Relaxed structures from a DFT study of gaseous TeMe(SH); name: methyl(sulfanyl)tellurium

They can include metastable forms and fragments. An ion may have rearranged or come apart. Learned potentials proposed many of the starting structures.

The neutral form of TeMe(SH) (1 C, 4 H, 1 S and 1 Te atoms, singlet), relaxed in ωB97X-D3(BJ):
7
pbc="F F F"
Te 1.039 0.655 0.811
C 0.292 -0.018 -1.064
H -0.547 0.609 -1.358
H 1.101 0.082 -1.79
H -0.011 -1.059 -0.99
S -0.997 0.503 1.998
H -0.877 -0.772 2.394

The cation of TeMe(SH) (1 C, 4 H, 1 S and 1 Te atoms, charge +1, doublet), relaxed in ωB97X-D3(BJ):
7
pbc="F F F"
Te 0.967 0.085 0.846
C 0.301 0.053 -1.153
H -0.381 0.89 -1.3
H 1.183 0.158 -1.784
H -0.194 -0.9 -1.334
S -1.149 -0.157 1.725
H -0.726 -0.13 3.002

The anion of TeMe(SH) (1 C, 4 H, 1 S and 1 Te atoms, charge -1, doublet), relaxed in ωB97X-D3(BJ):
7
pbc="F F F"
Te 1.335 0.629 0.827
C 0.393 0.062 -1.014
H -0.467 0.709 -1.178
H 1.105 0.164 -1.835
H 0.053 -0.97 -0.941
S -1.356 0.337 1.914
H -1.063 -0.93 2.227
